Relaxed structures from a DFT study of cyclo[CH2CH2CH2CHCHCH] adsorbed on Mo/Si-terminated tetragonal MoSi2(110)

They can include metastable forms and reference structures, such as a clean host or a free molecule. Learned potentials proposed many of the starting structures, and made any amorphous part.

A slab (C6H9Mo28Si56), relaxed in rev-vdW-DF2 with the first 42 atoms held:
99
Lattice="12.0174 0 0 -6.0044 10.4182 0 0 0 25" pbc="T T F"
Si 10.746 0.245 6
Mo 8.155 0.744 6
Si 5.564 1.243 6
Si 3.021 1.733 6
Mo 0.43 2.232 6
Si 9.857 2.732 6
Si 7.314 3.222 6
Mo 4.723 3.721 6
Si 2.132 4.22 6
Si -0.411 4.71 6
Mo -3.002 5.209 6
Si 6.424 5.708 6
Si 3.881 6.198 6
Mo 1.29 6.697 6
Si -1.301 7.197 6
Si -3.844 7.686 6
Mo 5.583 8.186 6
Si 2.992 8.685 6
Si 0.449 9.175 6
Mo -2.142 9.674 6
Si -4.733 10.173 6
Mo 0 0 8.274
Si 9.426 0.499 8.274
Si 6.884 0.989 8.274
Mo 4.293 1.488 8.274
Si 1.702 1.988 8.274
Si -0.841 2.477 8.274
Mo 8.585 2.977 8.274
Si 5.994 3.476 8.274
Si 3.451 3.966 8.274
Mo 0.86 4.465 8.274
Si -1.731 4.964 8.274
Si 7.744 5.454 8.274
Mo 5.153 5.953 8.274
Si 2.562 6.452 8.274
Si 0.019 6.942 8.274
Mo -2.572 7.441 8.274
Si 6.854 7.941 8.274
Si 4.312 8.431 8.274
Mo 1.721 8.93 8.274
Si -0.871 9.429 8.274
Si -3.413 9.919 8.274
Mo 8.15 0.746 10.519
Mo 0.423 2.23 10.508
Si 7.334 3.22 10.524
Si 2.113 4.218 10.546
Mo -2.993 5.217 10.505
Mo 1.293 6.699 10.514
Mo 5.584 8.173 10.528
Mo -2.141 9.674 10.51
Si 10.741 0.24 10.563
Si 5.563 1.236 10.592
Si 3.013 1.722 10.576
Si 9.865 2.729 10.562
Mo 4.713 3.733 10.594
Si -0.423 4.715 10.556
Si 6.444 5.719 10.564
Si 3.885 6.197 10.594
Si -1.292 7.205 10.562
Si -3.842 7.695 10.569
Si 2.998 8.685 10.578
Si 0.454 9.175 10.568
Si -4.731 10.171 10.565
Mo 8.6 2.991 12.693
Si 6.114 3.494 12.743
Mo 0.828 4.463 12.692
Mo -2.552 7.463 12.707
Mo 1.728 8.928 12.727
Mo 6.001 10.406 12.706
Si 9.401 0.512 12.817
Mo 4.279 1.467 12.753
Si 1.627 1.968 12.807
Si -0.832 2.463 12.83
Si -1.748 4.984 12.837
Si 7.835 5.472 12.8
Mo 5.178 5.931 12.822
Si 2.531 6.457 12.809
Si 0.043 6.933 12.826
Si 6.833 7.971 12.835
Si -0.878 9.454 12.804
Si -3.392 9.914 12.829
Si 6.911 0.995 12.876
Si 3.305 3.942 12.864
Si 4.362 8.394 12.86
H 4.425 2.279 14.626
C 4.085 3.388 14.574
C 5.332 4.255 14.568
H 6.254 3.797 15
C 5.167 5.661 15.031
H 2.165 5.359 15.199
H 6.12 6.089 15.369
H 2.275 2.962 15.699
C 3.193 3.566 15.809
C 2.842 5.039 16.013
H 3.77 7.002 16.006
C 4.077 5.944 16.065
H 3.73 3.176 16.695
H 2.266 5.162 16.945
H 4.54 5.821 17.065

A slab (C6H9Mo28Si56), relaxed in rev-vdW-DF2 with the first 42 atoms held:
99
Lattice="12.0174 0 0 -6.0044 10.4182 0 0 0 25" pbc="T T F"
Si 10.746 0.245 6
Mo 8.155 0.744 6
Si 5.564 1.243 6
Si 3.021 1.733 6
Mo 0.43 2.232 6
Si 9.857 2.732 6
Si 7.314 3.222 6
Mo 4.723 3.721 6
Si 2.132 4.22 6
Si -0.411 4.71 6
Mo -3.002 5.209 6
Si 6.424 5.708 6
Si 3.881 6.198 6
Mo 1.29 6.697 6
Si -1.301 7.197 6
Si -3.844 7.686 6
Mo 5.583 8.186 6
Si 2.992 8.685 6
Si 0.449 9.175 6
Mo -2.142 9.674 6
Si -4.733 10.173 6
Mo 0 0 8.274
Si 9.426 0.499 8.274
Si 6.884 0.989 8.274
Mo 4.293 1.488 8.274
Si 1.702 1.988 8.274
Si -0.841 2.477 8.274
Mo 8.585 2.977 8.274
Si 5.994 3.476 8.274
Si 3.451 3.966 8.274
Mo 0.86 4.465 8.274
Si -1.731 4.964 8.274
Si 7.744 5.454 8.274
Mo 5.153 5.953 8.274
Si 2.562 6.452 8.274
Si 0.019 6.942 8.274
Mo -2.572 7.441 8.274
Si 6.854 7.941 8.274
Si 4.312 8.431 8.274
Mo 1.721 8.93 8.274
Si -0.871 9.429 8.274
Si -3.413 9.919 8.274
Mo 8.153 0.744 10.521
Mo 0.42 2.24 10.504
Mo 4.719 3.712 10.524
Mo 9.014 5.206 10.515
Mo 1.297 6.692 10.502
Mo 5.593 8.188 10.52
Si 0.468 9.165 10.547
Si -4.753 10.18 10.527
Si 10.734 0.251 10.57
Si 5.56 1.245 10.598
Si 3.003 1.754 10.559
Si 9.848 2.734 10.57
Si 7.306 3.224 10.573
Si 2.136 4.223 10.562
Si -0.42 4.711 10.563
Si 6.428 5.707 10.563
Si 3.888 6.199 10.566
Si -1.298 7.184 10.572
Si -3.841 7.681 10.593
Si 3.008 8.679 10.56
Mo -2.127 9.686 10.591
Mo -0.007 0.026 12.701
Mo 8.568 2.976 12.724
Mo 0.86 4.468 12.701
Mo 5.163 5.95 12.713
Mo 1.753 8.901 12.697
Si -3.509 9.989 12.74
Si 6.92 0.969 12.826
Mo 4.252 1.491 12.816
Si 1.627 2.026 12.802
Si -0.837 2.496 12.822
Si 3.482 3.998 12.823
Si -1.758 4.963 12.833
Si 7.767 5.463 12.808
Si 2.554 6.433 12.821
Si 0.08 6.907 12.79
Mo -2.562 7.421 12.756
Si 4.36 8.433 12.834
Si 9.395 0.49 12.851
Si 5.939 3.459 12.852
Si 6.842 7.954 12.878
Si -0.746 9.353 12.855
H -2.43 8.249 14.622
C -1.663 9.116 14.574
C -2.462 10.409 14.581
C 4.277 1.207 15.018
H -3.483 10.366 15.023
H 6.442 0.879 15.292
H 0.308 8.659 15.406
H 3.605 1.954 15.461
C -0.713 8.879 15.779
C 5.511 0.969 15.886
H -1.029 7.983 16.338
H 5.66 1.842 16.54
C -0.654 10.1 16.704
H -1.579 10.163 17.305
H 0.183 9.982 17.41

A slab (C6H9Mo28Si56), relaxed in rev-vdW-DF2 with the first 42 atoms held:
99
Lattice="12.0174 0 0 -6.0044 10.4182 0 0 0 25" pbc="T T F"
Si 10.746 0.245 6
Mo 8.155 0.744 6
Si 5.564 1.243 6
Si 3.021 1.733 6
Mo 0.43 2.232 6
Si 9.857 2.732 6
Si 7.314 3.222 6
Mo 4.723 3.721 6
Si 2.132 4.22 6
Si -0.411 4.71 6
Mo -3.002 5.209 6
Si 6.424 5.708 6
Si 3.881 6.198 6
Mo 1.29 6.697 6
Si -1.301 7.197 6
Si -3.844 7.686 6
Mo 5.583 8.186 6
Si 2.992 8.685 6
Si 0.449 9.175 6
Mo -2.142 9.674 6
Si -4.733 10.173 6
Mo 0 0 8.274
Si 9.426 0.499 8.274
Si 6.884 0.989 8.274
Mo 4.293 1.488 8.274
Si 1.702 1.988 8.274
Si -0.841 2.477 8.274
Mo 8.585 2.977 8.274
Si 5.994 3.476 8.274
Si 3.451 3.966 8.274
Mo 0.86 4.465 8.274
Si -1.731 4.964 8.274
Si 7.744 5.454 8.274
Mo 5.153 5.953 8.274
Si 2.562 6.452 8.274
Si 0.019 6.942 8.274
Mo -2.572 7.441 8.274
Si 6.854 7.941 8.274
Si 4.312 8.431 8.274
Mo 1.721 8.93 8.274
Si -0.871 9.429 8.274
Si -3.413 9.919 8.274
Mo 8.154 0.747 10.523
Mo 0.424 2.211 10.537
Mo 4.719 3.722 10.511
Mo -3.003 5.21 10.502
Mo 1.294 6.697 10.516
Mo 5.59 8.207 10.537
Mo -2.142 9.674 10.521
Si 10.758 0.247 10.611
Si 5.564 1.245 10.571
Si 3.022 1.735 10.555
Si 9.853 2.733 10.562
Si 7.306 3.228 10.562
Si 2.129 4.218 10.571
Si -0.409 4.711 10.566
Si 6.425 5.704 10.56
Si 3.879 6.197 10.569
Si -1.291 7.191 10.56
Si -3.837 7.682 10.56
Si 2.989 8.687 10.558
Si 0.447 9.174 10.576
Si -4.734 10.169 10.568
Mo 4.272 1.489 12.71
Mo 8.572 2.995 12.705
Mo 0.852 4.437 12.722
Mo 5.163 5.959 12.708
Mo -2.551 7.433 12.7
Mo 1.731 8.929 12.714
Si 9.36 0.525 12.812
Si 6.896 0.998 12.844
Si 1.696 2 12.805
Si -0.858 2.532 12.817
Si 5.954 3.464 12.825
Si 3.485 3.972 12.833
Si -1.767 4.966 12.811
Si 7.775 5.461 12.819
Si 2.525 6.44 12.844
Si 0.064 6.948 12.83
Si 6.877 7.886 12.789
Si 4.3 8.375 12.814
Si -3.374 9.903 12.808
Si -0.901 9.427 12.853
Mo 5.985 10.365 12.954
C 11.385 0.351 15.102
H -4.09 8.31 15.055
H 4.016 9.134 15.116
C 5.092 9.366 15.057
C 0.738 0.721 15.168
H 10.586 1.091 15.213
H 0.929 1.795 15.274
H 2.753 0.033 15.581
H 5.805 7.382 15.564
C 5.941 8.429 15.895
C -4.587 8.773 15.93
C -4.287 10.275 15.931
H -4.117 8.301 16.808
H 5.523 8.479 16.92
H 1.698 0.234 16.973

A slab (C6H9Mo28Si56), relaxed in rev-vdW-DF2 with the first 42 atoms held:
99
Lattice="12.0174 0 0 -6.0044 10.4182 0 0 0 25" pbc="T T F"
Si 10.746 0.245 6
Mo 8.155 0.744 6
Si 5.564 1.243 6
Si 3.021 1.733 6
Mo 0.43 2.232 6
Si 9.857 2.732 6
Si 7.314 3.222 6
Mo 4.723 3.721 6
Si 2.132 4.22 6
Si -0.411 4.71 6
Mo -3.002 5.209 6
Si 6.424 5.708 6
Si 3.881 6.198 6
Mo 1.29 6.697 6
Si -1.301 7.197 6
Si -3.844 7.686 6
Mo 5.583 8.186 6
Si 2.992 8.685 6
Si 0.449 9.175 6
Mo -2.142 9.674 6
Si -4.733 10.173 6
Mo 0 0 8.274
Si 9.426 0.499 8.274
Si 6.884 0.989 8.274
Mo 4.293 1.488 8.274
Si 1.702 1.988 8.274
Si -0.841 2.477 8.274
Mo 8.585 2.977 8.274
Si 5.994 3.476 8.274
Si 3.451 3.966 8.274
Mo 0.86 4.465 8.274
Si -1.731 4.964 8.274
Si 7.744 5.454 8.274
Mo 5.153 5.953 8.274
Si 2.562 6.452 8.274
Si 0.019 6.942 8.274
Mo -2.572 7.441 8.274
Si 6.854 7.941 8.274
Si 4.312 8.431 8.274
Mo 1.721 8.93 8.274
Si -0.871 9.429 8.274
Si -3.413 9.919 8.274
Mo 8.158 0.744 10.516
Mo 0.433 2.224 10.506
Mo 4.728 3.718 10.506
Mo -3.003 5.211 10.518
Mo 1.294 6.705 10.536
Mo 5.583 8.183 10.519
Mo -2.144 9.675 10.516
Si 10.744 0.244 10.569
Si 5.571 1.24 10.563
Si 3.022 1.735 10.567
Si 9.865 2.737 10.557
Si 7.315 3.225 10.559
Si 2.132 4.213 10.559
Si -0.407 4.719 10.579
Si 6.423 5.705 10.571
Si 3.877 6.196 10.56
Si -1.297 7.197 10.594
Si -3.849 7.686 10.562
Si 2.993 8.691 10.589
Si 0.463 9.164 10.591
Si -4.732 10.171 10.571
Mo -0.002 0.003 12.722
Mo 4.302 1.481 12.716
Mo 8.593 2.987 12.704
Mo 0.872 4.436 12.709
Mo 5.135 5.936 12.72
Mo -2.605 7.449 12.719
Si 9.404 0.54 12.809
Si 6.917 1.014 12.815
Si 1.682 1.971 12.813
Si -0.817 2.473 12.808
Si 5.981 3.47 12.806
Si 3.47 3.952 12.798
Si -1.747 4.977 12.825
Si 7.75 5.451 12.821
Si 2.522 6.439 12.788
Si 6.82 7.935 12.835
Si 4.349 8.411 12.825
Mo 1.728 8.983 12.822
Si -0.883 9.405 12.768
Si -3.386 9.932 12.821
Si -0.041 6.823 13.234
C 1.516 7.927 15.084
H -1.639 8.255 15.141
H 5.663 0.067 15.213
C 0.246 7.125 15.155
H 2.453 7.38 15.219
C 1.534 9.316 15.263
H 2.511 9.764 15.462
H 0.453 6.148 15.62
C -0.918 7.832 15.877
C 0.35 10.003 15.931
H -1.484 7.089 16.46
H 6.736 0.401 16.565
C -0.449 8.991 16.763
H -1.318 9.484 17.226
H 0.185 8.603 17.58

A slab (C6H9Mo28Si56), relaxed in rev-vdW-DF2 with the first 42 atoms held:
99
Lattice="12.0174 0 0 -6.0044 10.4182 0 0 0 25" pbc="T T F"
Si 10.746 0.245 6
Mo 8.155 0.744 6
Si 5.564 1.243 6
Si 3.021 1.733 6
Mo 0.43 2.232 6
Si 9.857 2.732 6
Si 7.314 3.222 6
Mo 4.723 3.721 6
Si 2.132 4.22 6
Si -0.411 4.71 6
Mo -3.002 5.209 6
Si 6.424 5.708 6
Si 3.881 6.198 6
Mo 1.29 6.697 6
Si -1.301 7.197 6
Si -3.844 7.686 6
Mo 5.583 8.186 6
Si 2.992 8.685 6
Si 0.449 9.175 6
Mo -2.142 9.674 6
Si -4.733 10.173 6
Mo 0 0 8.274
Si 9.426 0.499 8.274
Si 6.884 0.989 8.274
Mo 4.293 1.488 8.274
Si 1.702 1.988 8.274
Si -0.841 2.477 8.274
Mo 8.585 2.977 8.274
Si 5.994 3.476 8.274
Si 3.451 3.966 8.274
Mo 0.86 4.465 8.274
Si -1.731 4.964 8.274
Si 7.744 5.454 8.274
Mo 5.153 5.953 8.274
Si 2.562 6.452 8.274
Si 0.019 6.942 8.274
Mo -2.572 7.441 8.274
Si 6.854 7.941 8.274
Si 4.312 8.431 8.274
Mo 1.721 8.93 8.274
Si -0.871 9.429 8.274
Si -3.413 9.919 8.274
Mo 8.148 0.748 10.51
Mo 0.429 2.238 10.509
Mo 4.72 3.719 10.509
Mo -2.995 5.219 10.527
Mo 1.29 6.697 10.514
Mo 5.564 8.192 10.504
Mo -2.142 9.658 10.529
Si 10.741 0.249 10.564
Si 5.563 1.242 10.561
Si 3.017 1.729 10.558
Si 9.856 2.731 10.567
Si 7.309 3.227 10.563
Si 2.137 4.22 10.569
Si -0.41 4.713 10.572
Si 6.413 5.728 10.564
Si 3.88 6.198 10.569
Si -1.298 7.191 10.571
Si -3.859 7.69 10.634
Si 2.999 8.687 10.571
Si 0.452 9.175 10.572
Si -4.749 10.16 10.572
Mo 12.003 0.021 12.716
Mo 4.285 1.475 12.705
Mo 8.576 2.989 12.715
Mo 0.866 4.464 12.723
Mo 5.156 5.936 12.721
Mo 1.735 8.937 12.724
Si 9.402 0.515 12.799
Si 6.901 0.985 12.813
Si 1.693 1.989 12.8
Si -0.818 2.474 12.819
Si 5.976 3.459 12.81
Si 3.485 3.96 12.819
Si -1.746 4.914 12.822
Si 7.736 5.502 12.756
Si 2.539 6.462 12.817
Si 0.057 6.961 12.813
Mo -2.529 7.446 12.827
Si 4.385 8.416 12.841
Si -0.88 9.447 12.822
Si -3.43 9.889 12.783
Si 6.789 7.982 13.356
C -3.426 6.972 15.123
H -3.583 10.326 15.098
H 8.605 5.881 15.194
C 7.264 7.662 15.245
C -2.216 7.651 15.289
H -1.324 7.029 15.422
H 6.502 6.941 15.592
H -1.356 9.622 15.637
C -2.166 8.976 16.021
C -3.484 9.747 16.035
H 6.383 9.459 16.103
C -4.716 8.855 16.21
H 2.549 0.09 16.832
H -1.881 8.732 17.064
H -4.723 8.457 17.243
